Relaxed structures: P21 Te2O5(001) on P63mc BeO(0001)A

2 cells of Te2O5(001) on 8 of BeO(0001)A, with [100] along [11-20]; the film is strained by +0.1% and −0.5% in the plane and −0.6% along its normal. The learned potential PET-MAD placed the film on the substrate, for up to three pairs of terminations. DFT then relaxed up to 6 Å on each side of the interface, with the rest of the substrate held and the rest of the film rigid, and the same atoms of each slab alone.

The interface (72 Be, 132 O and 24 Te atoms), relaxed in r2SCAN+rVV10:
228
Lattice="5.3774 0 0 0 9.3139 0 0 0 56" pbc="T T F"
O 1.344 0.777 6.654
O 2.69 3.108 6.653
O 5.375 3.108 6.654
O 4.032 5.434 6.654
O 0.001 7.765 6.653
O 2.686 7.765 6.654
Be 4.032 3.884 7.058
Be 1.343 8.541 7.058
Be 0.241 1.694 7.174
Be 2.448 1.693 7.172
Be 1.343 3.609 7.17
Be 2.929 6.351 7.174
Be 5.137 6.35 7.172
Be 4.032 8.266 7.17
O 1.344 3.898 8.749
O 4.033 8.555 8.749
O 2.703 1.545 8.75
O 5.363 1.545 8.75
O 4.032 3.882 8.799
O 0.014 6.202 8.75
O 2.674 6.202 8.75
O 1.344 8.539 8.799
Be 1.344 0.745 9.308
Be 4.033 0.777 9.305
Be 2.716 3.122 9.308
Be 5.35 3.122 9.307
Be 1.345 5.434 9.305
Be 4.033 5.402 9.308
Be 0.028 7.779 9.308
Be 2.661 7.779 9.307
O 1.344 0.776 10.942
O 4.033 0.776 10.942
O 0 3.105 10.942
O 2.689 3.105 10.942
O 1.344 5.433 10.942
O 4.033 5.433 10.942
O 0 7.762 10.942
O 2.689 7.762 10.942
Be 0 1.552 11.475
Be 2.689 1.552 11.475
Be 1.344 3.881 11.475
Be 4.033 3.881 11.475
Be 0 6.209 11.475
Be 2.689 6.209 11.475
Be 1.344 8.538 11.475
Be 4.033 8.538 11.475
O 0 1.552 13.125
O 2.689 1.552 13.125
O 1.344 3.881 13.125
O 4.033 3.881 13.125
O 0 6.209 13.125
O 2.689 6.209 13.125
O 1.344 8.538 13.125
O 4.033 8.538 13.125
Be 1.344 0.776 13.658
Be 4.033 0.776 13.658
Be 0 3.105 13.658
Be 2.689 3.105 13.658
Be 1.344 5.433 13.658
Be 4.033 5.433 13.658
Be 0 7.762 13.658
Be 2.689 7.762 13.658
O 1.344 0.776 15.309
O 4.033 0.776 15.309
O 0 3.105 15.309
O 2.689 3.105 15.309
O 1.344 5.433 15.309
O 4.033 5.433 15.309
O 0 7.762 15.309
O 2.689 7.762 15.309
Be 0 1.552 15.841
Be 2.689 1.552 15.841
Be 1.344 3.881 15.841
Be 4.033 3.881 15.841
Be 0 6.209 15.841
Be 2.689 6.209 15.841
Be 1.344 8.538 15.841
Be 4.033 8.538 15.841
O 0 1.552 17.492
O 2.689 1.552 17.492
O 1.344 3.881 17.492
O 4.033 3.881 17.492
O 0 6.209 17.492
O 2.689 6.209 17.492
O 1.344 8.538 17.492
O 4.033 8.538 17.492
Be 1.344 0.776 18.025
Be 4.033 0.776 18.025
Be 0 3.105 18.025
Be 2.689 3.105 18.025
Be 1.344 5.433 18.025
Be 4.033 5.433 18.025
Be 0 7.762 18.025
Be 2.689 7.762 18.025
O 1.344 0.776 19.675
O 4.033 0.776 19.675
O 0 3.105 19.675
O 2.689 3.105 19.675
O 1.344 5.433 19.675
O 4.033 5.433 19.675
O 0 7.762 19.675
O 2.689 7.762 19.675
Be 0 1.552 20.208
Be 2.689 1.552 20.208
Be 1.344 3.881 20.208
Be 4.033 3.881 20.208
Be 0 6.209 20.208
Be 2.689 6.209 20.208
Be 1.344 8.538 20.208
Be 4.033 8.538 20.208
O 1.365 3.873 21.836
O 2.689 6.217 21.824
O 5.353 6.234 21.824
O 0.013 1.558 21.859
O 2.706 1.572 21.872
O 4.053 3.883 21.869
O 1.348 8.539 21.86
O 4.024 8.544 21.863
Be 1.336 5.427 22.297
Be 1.35 0.796 22.365
Be 4.063 0.783 22.414
Be 2.711 3.15 22.434
Be 4.009 5.424 22.378
Be 2.696 7.739 22.426
Be 5.362 7.788 22.362
Be 0.042 3.116 22.484
O 1.264 5.467 23.851
O 1.408 0.767 24.007
O 4.02 5.467 24.012
O 4.043 0.787 24.054
O 0.107 3.119 24.111
O 2.749 3.135 24.135
O 2.653 7.716 24.102
O 0.002 7.783 24.058
Be 5.351 6.221 24.223
Be 2.722 1.585 24.292
Be 1.354 8.55 24.372
Be 2.577 6.058 24.625
Be 0.073 1.574 24.727
Be 4.177 3.904 24.731
Be 4.001 8.542 24.718
Be 1.493 4.097 24.784
O 2.18 5.159 25.891
O 0.223 1.235 26.195
O 4.539 4.043 26.231
O 3.939 8.459 26.241
Te 4.068 0.73 27.28
Te 3.728 5.307 27.353
O 2.588 4.174 28.4
O 2.675 9.025 28.534
O 5.334 0.176 28.617
O 5.26 4.859 28.602
O 1.407 2.175 29.496
O 4.103 2.279 29.46
O 1.424 6.838 29.477
O 4.091 6.953 29.47
Te 2.695 8.122 30.136
Te 2.688 3.414 30.157
Te 0.032 1.095 30.314
Te 0.027 5.764 30.262
O 1.326 4.511 30.931
O 3.989 4.585 30.973
O 1.308 9.166 30.988
O 4.022 9.255 31.029
O 2.777 2.457 31.799
O 2.776 7.151 31.791
O 0.065 1.986 31.965
O 0.052 6.585 31.952
Te 4.054 2.866 33.17
Te 4.054 7.524 33.17
O 3.712 1.184 33.969
O 3.712 5.841 33.969
O 2.257 3.479 34.104
O 2.257 8.136 34.104
Te 1.988 0.497 34.906
Te 1.988 5.154 34.906
O 0.599 4.208 36.112
O 0.599 8.865 36.112
O 3.244 0.069 36.29
O 3.244 4.726 36.29
O 1.994 2.142 37.081
O 4.68 2.132 37.108
O 1.994 6.799 37.081
O 4.68 6.789 37.108
Te 0.62 3.355 37.759
Te 0.62 8.012 37.759
Te 3.341 1.031 37.941
Te 3.341 5.688 37.941
O 1.971 4.474 38.642
O 4.644 4.454 38.589
O 1.971 9.131 38.642
O 4.644 9.111 38.589
O 0.676 2.367 39.404
O 0.676 7.024 39.404
O 3.384 1.953 39.569
O 3.384 6.61 39.569
Te 1.983 2.866 40.753
Te 1.983 7.524 40.753
O 1.641 1.184 41.553
O 1.641 5.841 41.553
O 0.186 3.479 41.687
O 0.186 8.136 41.687
Te 5.294 0.497 42.489
Te 5.294 5.154 42.489
O 3.905 4.208 43.695
O 3.905 8.865 43.695
O 1.203 0.055 43.861
O 1.203 4.712 43.861
O 2.637 2.12 44.7
O 5.324 2.167 44.68
O 2.637 6.777 44.7
O 5.324 6.824 44.68
Te 3.945 3.371 45.377
Te 3.945 8.028 45.377
Te 1.281 1.022 45.52
Te 1.281 5.679 45.52
O 2.571 4.451 46.206
O 5.277 4.51 46.242
O 2.571 9.108 46.206
O 5.277 9.167 46.242
O 3.955 2.417 47.054
O 3.955 7.074 47.054
O 1.34 1.904 47.204
O 1.34 6.561 47.204
Te 5.332 2.577 48.428
Te 5.332 7.234 48.428
O 4.89 1.088 49.322
O 4.89 5.745 49.322

The strained slab of P21 Te2O5(001) alone (60 O and 24 Te atoms), relaxed in r2SCAN+rVV10:
84
Lattice="5.3774 0 0 0 9.3139 0 0 0 36" pbc="T T F"
O 4.599 3.502 6.608
O 4.6 8.159 6.608
Te 4.135 0.38 7.388
Te 4.134 5.037 7.388
O 2.754 4.462 8.65
O 2.755 9.118 8.649
O 0.122 0.324 8.764
O 0.121 4.982 8.764
O 1.451 2.389 9.642
O 4.136 2.374 9.602
O 1.451 7.046 9.641
O 4.136 7.03 9.601
Te 2.783 3.566 10.314
Te 2.783 8.222 10.314
Te 0.116 1.257 10.439
Te 0.116 5.915 10.439
O 4.147 0.024 11.136
O 1.464 0.057 11.113
O 1.464 4.715 11.113
O 4.146 4.681 11.135
O 2.854 2.612 11.966
O 2.854 7.269 11.966
O 0.132 2.097 12.118
O 0.132 6.754 12.118
Te 4.136 2.992 13.343
Te 4.136 7.649 13.343
O 3.794 1.31 14.143
O 3.794 5.967 14.143
O 2.338 3.604 14.277
O 2.338 8.261 14.277
Te 2.07 0.623 15.079
Te 2.07 5.28 15.079
O 0.68 4.334 16.285
O 0.68 8.991 16.285
O 3.325 0.195 16.463
O 3.325 4.852 16.463
O 2.076 2.268 17.255
O 4.762 2.258 17.281
O 2.076 6.925 17.255
O 4.762 6.915 17.281
Te 0.702 3.481 17.932
Te 0.702 8.138 17.932
Te 3.423 1.157 18.114
Te 3.423 5.814 18.114
O 2.053 4.6 18.816
O 4.726 4.58 18.762
O 4.726 9.237 18.762
O 2.053 9.257 18.816
O 0.758 2.493 19.578
O 0.758 7.15 19.578
O 3.466 2.079 19.742
O 3.466 6.736 19.742
Te 2.065 2.992 20.927
Te 2.065 7.649 20.927
O 1.723 1.31 21.726
O 1.723 5.967 21.726
O 0.267 3.604 21.861
O 0.267 8.261 21.861
Te 5.376 0.623 22.662
Te 5.376 5.28 22.662
O 3.987 4.334 23.868
O 3.987 8.991 23.868
O 1.284 0.181 24.034
O 1.284 4.838 24.034
O 2.719 2.246 24.874
O 0.028 2.293 24.853
O 0.028 6.95 24.853
O 2.719 6.903 24.874
Te 4.026 3.497 25.55
Te 4.026 8.154 25.55
Te 1.363 1.148 25.693
Te 1.363 5.805 25.693
O 2.652 4.577 26.379
O 5.359 4.636 26.415
O 2.652 9.233 26.379
O 5.359 9.293 26.415
O 4.037 2.543 27.228
O 4.037 7.2 27.228
O 1.421 2.03 27.377
O 1.421 6.687 27.377
Te 0.036 2.703 28.601
Te 0.036 7.36 28.601
O 4.971 1.214 29.496
O 4.971 5.871 29.496

The interface (72 Be, 132 O and 24 Te atoms), relaxed in r2SCAN+rVV10:
228
Lattice="5.3774 0 0 0 9.3139 0 0 0 56" pbc="T T F"
Be 4.034 2.332 6.571
Be 1.345 6.989 6.571
O 4.033 0.873 7.137
O 2.77 3.061 7.137
O 5.297 3.062 7.138
O 1.344 5.53 7.137
O 0.081 7.718 7.137
O 2.608 7.719 7.138
O 1.344 0.78 7.293
O 4.033 5.437 7.293
Be 1.344 3.884 7.527
Be 4.033 8.541 7.527
Be 0.093 1.503 7.79
Be 2.596 1.503 7.788
Be 4.033 3.991 7.788
Be 2.781 6.16 7.79
Be 5.285 6.16 7.788
Be 1.344 8.648 7.788
O 1.343 3.883 9.277
O 4.032 8.54 9.277
O 2.688 1.554 9.401
O 5.376 1.554 9.402
O 4.032 3.882 9.4
O 2.687 6.211 9.402
O 5.376 6.211 9.401
O 1.343 8.539 9.4
Be 1.344 0.777 9.934
Be 4.032 0.769 9.899
Be 0.006 3.111 9.9
Be 2.68 3.111 9.9
Be 1.343 5.426 9.899
Be 4.032 5.434 9.934
Be 2.695 7.768 9.9
Be 5.369 7.768 9.9
O 1.344 0.776 11.55
O 4.033 0.776 11.55
O 0 3.105 11.55
O 2.689 3.105 11.55
O 1.344 5.433 11.55
O 4.033 5.433 11.55
O 0 7.762 11.55
O 2.689 7.762 11.55
Be 0 1.552 12.084
Be 2.689 1.552 12.084
Be 1.344 3.881 12.084
Be 4.033 3.881 12.084
Be 0 6.209 12.084
Be 2.689 6.209 12.084
Be 1.344 8.538 12.084
Be 4.033 8.538 12.084
O 0 1.552 13.734
O 2.689 1.552 13.734
O 1.344 3.881 13.734
O 4.033 3.881 13.734
O 0 6.209 13.734
O 2.689 6.209 13.734
O 1.344 8.538 13.734
O 4.033 8.538 13.734
Be 1.344 0.776 14.267
Be 4.033 0.776 14.267
Be 0 3.105 14.267
Be 2.689 3.105 14.267
Be 1.344 5.433 14.267
Be 4.033 5.433 14.267
Be 0 7.762 14.267
Be 2.689 7.762 14.267
O 1.344 0.776 15.917
O 4.033 0.776 15.917
O 0 3.105 15.917
O 2.689 3.105 15.917
O 1.344 5.433 15.917
O 4.033 5.433 15.917
O 0 7.762 15.917
O 2.689 7.762 15.917
Be 0 1.552 16.45
Be 2.689 1.552 16.45
Be 1.344 3.881 16.45
Be 4.033 3.881 16.45
Be 0 6.209 16.45
Be 2.689 6.209 16.45
Be 1.344 8.538 16.45
Be 4.033 8.538 16.45
O 0 1.552 18.1
O 2.689 1.552 18.1
O 1.344 3.881 18.1
O 4.033 3.881 18.1
O 0 6.209 18.1
O 2.689 6.209 18.1
O 1.344 8.538 18.1
O 4.033 8.538 18.1
Be 1.344 0.776 18.633
Be 4.033 0.776 18.633
Be 0 3.105 18.633
Be 2.689 3.105 18.633
Be 1.344 5.433 18.633
Be 4.033 5.433 18.633
Be 0 7.762 18.633
Be 2.689 7.762 18.633
O 1.344 0.776 20.283
O 4.033 0.776 20.283
O 0 3.105 20.283
O 2.689 3.105 20.283
O 1.344 5.433 20.283
O 4.033 5.433 20.283
O 0 7.762 20.283
O 2.689 7.762 20.283
Be 0 1.552 20.816
Be 2.689 1.552 20.816
Be 1.344 3.881 20.816
Be 4.033 3.881 20.816
Be 0 6.209 20.816
Be 2.689 6.209 20.816
Be 1.344 8.538 20.816
Be 4.033 8.538 20.816
O 2.686 1.561 22.447
O 2.7 6.203 22.445
O 4.024 8.536 22.441
O 0.004 1.556 22.456
O 1.36 3.877 22.455
O 4.047 3.878 22.488
O 5.373 6.203 22.454
O 1.339 8.54 22.477
Be 1.357 0.801 22.928
Be 4.026 5.441 22.946
Be 4.005 0.748 23.045
Be 0.06 3.11 23.03
Be 2.664 3.105 23.049
Be 1.373 5.405 23.048
Be 2.731 7.746 23.03
Be 5.319 7.762 23.011
O 1.333 0.77 24.597
O 4.021 0.825 24.623
O 4.055 5.421 24.639
O 1.354 5.48 24.628
O 0.026 7.717 24.63
O 2.615 7.731 24.632
Be 1.308 8.512 24.636
O 0.004 3.049 24.683
O 2.78 3.09 24.681
Be 5.335 1.526 24.816
Be 4.099 3.852 24.764
Be 0.044 6.209 24.813
Be 2.736 1.535 25.119
Be 2.658 6.206 25.107
O 2.507 1.656 26.758
O 2.704 6.28 26.785
Te 1.999 3.367 27.142
Te 2.232 7.967 27.28
O 0.666 2.838 28.469
O 3.405 3.434 28.515
O 0.768 7.525 28.496
O 3.535 7.988 28.671
O 2.038 5.408 29.437
O 2.069 0.714 29.453
O 4.751 0.792 29.486
O 4.748 5.483 29.46
Te 0.73 1.949 30.134
Te 3.426 4.312 30.224
Te 0.726 6.614 30.163
Te 3.447 8.967 30.314
O 2.11 3.048 30.929
O 4.793 3.129 30.897
O 2.121 7.705 30.988
O 4.827 7.799 30.974
O 0.8 1.02 31.801
O 0.785 5.665 31.814
O 3.428 5.138 31.918
O 3.463 0.491 31.986
Te 2.079 1.385 33.184
Te 2.079 6.042 33.184
O 1.737 4.359 33.984
O 1.737 9.016 33.984
O 0.282 1.997 34.118
O 0.282 6.654 34.118
Te 0.013 3.673 34.92
Te 0.013 8.33 34.92
O 4.001 2.727 36.126
O 4.001 7.384 36.126
O 1.268 3.245 36.304
O 1.268 7.902 36.304
O 0.019 0.66 37.096
O 2.705 0.651 37.122
O 0.019 5.317 37.096
O 2.705 5.308 37.122
Te 4.022 1.874 37.773
Te 4.022 6.531 37.773
Te 1.366 4.207 37.955
Te 1.366 8.864 37.955
O 2.669 2.973 38.603
O 2.669 7.63 38.603
O 5.373 2.993 38.656
O 5.373 7.65 38.656
O 4.079 0.886 39.419
O 4.079 5.543 39.419
O 1.409 0.472 39.583
O 1.409 5.129 39.583
Te 0.008 1.385 40.767
Te 0.008 6.042 40.767
O 5.043 4.359 41.567
O 5.043 9.016 41.567
O 3.588 1.997 41.702
O 3.588 6.654 41.702
Te 3.319 3.673 42.503
Te 3.319 8.33 42.503
O 1.93 2.727 43.709
O 1.93 7.384 43.709
O 4.605 3.231 43.875
O 4.605 7.888 43.875
O 0.662 0.639 44.715
O 3.348 0.685 44.694
O 0.662 5.296 44.715
O 3.348 5.343 44.694
Te 1.97 1.89 45.391
Te 1.97 6.547 45.391
Te 4.683 4.198 45.534
Te 4.683 8.855 45.534
O 0.595 2.969 46.22
O 0.595 7.626 46.22
O 3.302 3.029 46.256
O 3.302 7.686 46.256
O 1.98 0.936 47.069
O 1.98 5.593 47.069
O 4.742 0.423 47.218
O 4.742 5.08 47.218
Te 3.357 1.095 48.442
Te 3.357 5.752 48.442
O 2.914 4.264 49.337
O 2.914 8.921 49.337
